Relaxed point defects in Ag2SiTe3 (Imm2)

Each is one defect in a periodic cell, named by the atoms that it adds and removes. Nearby atoms may have rearranged, and its site needn't be the most stable one. Unless it was free, the lattice is the bulk crystal's, which may come from another functional.

One Te vacancy (Ag16Si8Te23), relaxed in r2SCAN+rVV10:
47
Lattice="8.6376 0 -6.3949 0 0 -12.7897 0 13.0073 -25.5794" pbc="T T T"
Te 4.315 10.944 -36.819
Ag 6.514 10.995 -35.149
Ag 2.199 11 -35.013
Te 6.509 8.644 -33.627
Ag 4.338 8.607 -31.922
Te 0.001 10.891 -30.504
Te 4.324 10.944 -30.424
Ag 2.125 10.995 -28.754
Si 6.463 6.424 -28.637
Ag 6.44 11 -28.618
Te 6.445 8.523 -27.276
Te 2.13 8.644 -27.233
Ag 4.301 8.607 -25.528
Ag 0.001 8.893 -25.447
Te 0.001 11.219 -23.896
Te 4.416 6.442 -23.771
Te 0.001 6.579 -23.804
Si 2.176 6.424 -22.242
Si 6.509 6.5 -22.129
Te 2.072 4.153 -21.203
Te 2.194 8.523 -20.881
Te 6.411 4.417 -20.739
Ag 0.001 4.323 -19.307
Ag 4.04 4.268 -19.227
Ag 0.001 8.524 -19.211
Te 4.547 2.073 -17.563
Te 0.001 6.42 -17.357
Te 4.223 6.442 -17.376
Ag 7.292 2.277 -17.206
Ag 2.257 2.129 -15.955
Si 2.13 6.5 -15.734
Te 6.567 4.153 -14.808
Te 2.228 4.417 -14.344
Te 2.077 0.07 -14.058
Te 6.47 0.216 -14.144
Ag 4.599 4.268 -12.832
Ag 0.001 4.366 -12.673
Si 4.291 0.031 -12.609
Si 0.001 0.484 -12.229
Te 4.092 2.073 -11.168
Ag 1.347 2.277 -10.811
Ag 6.381 2.129 -9.56
Te 6.562 0.07 -7.663
Te 2.168 0.216 -7.749
Si 0.001 0.029 -6.192
Si 4.348 0.031 -6.214
Te 0.001 2.107 -4.788
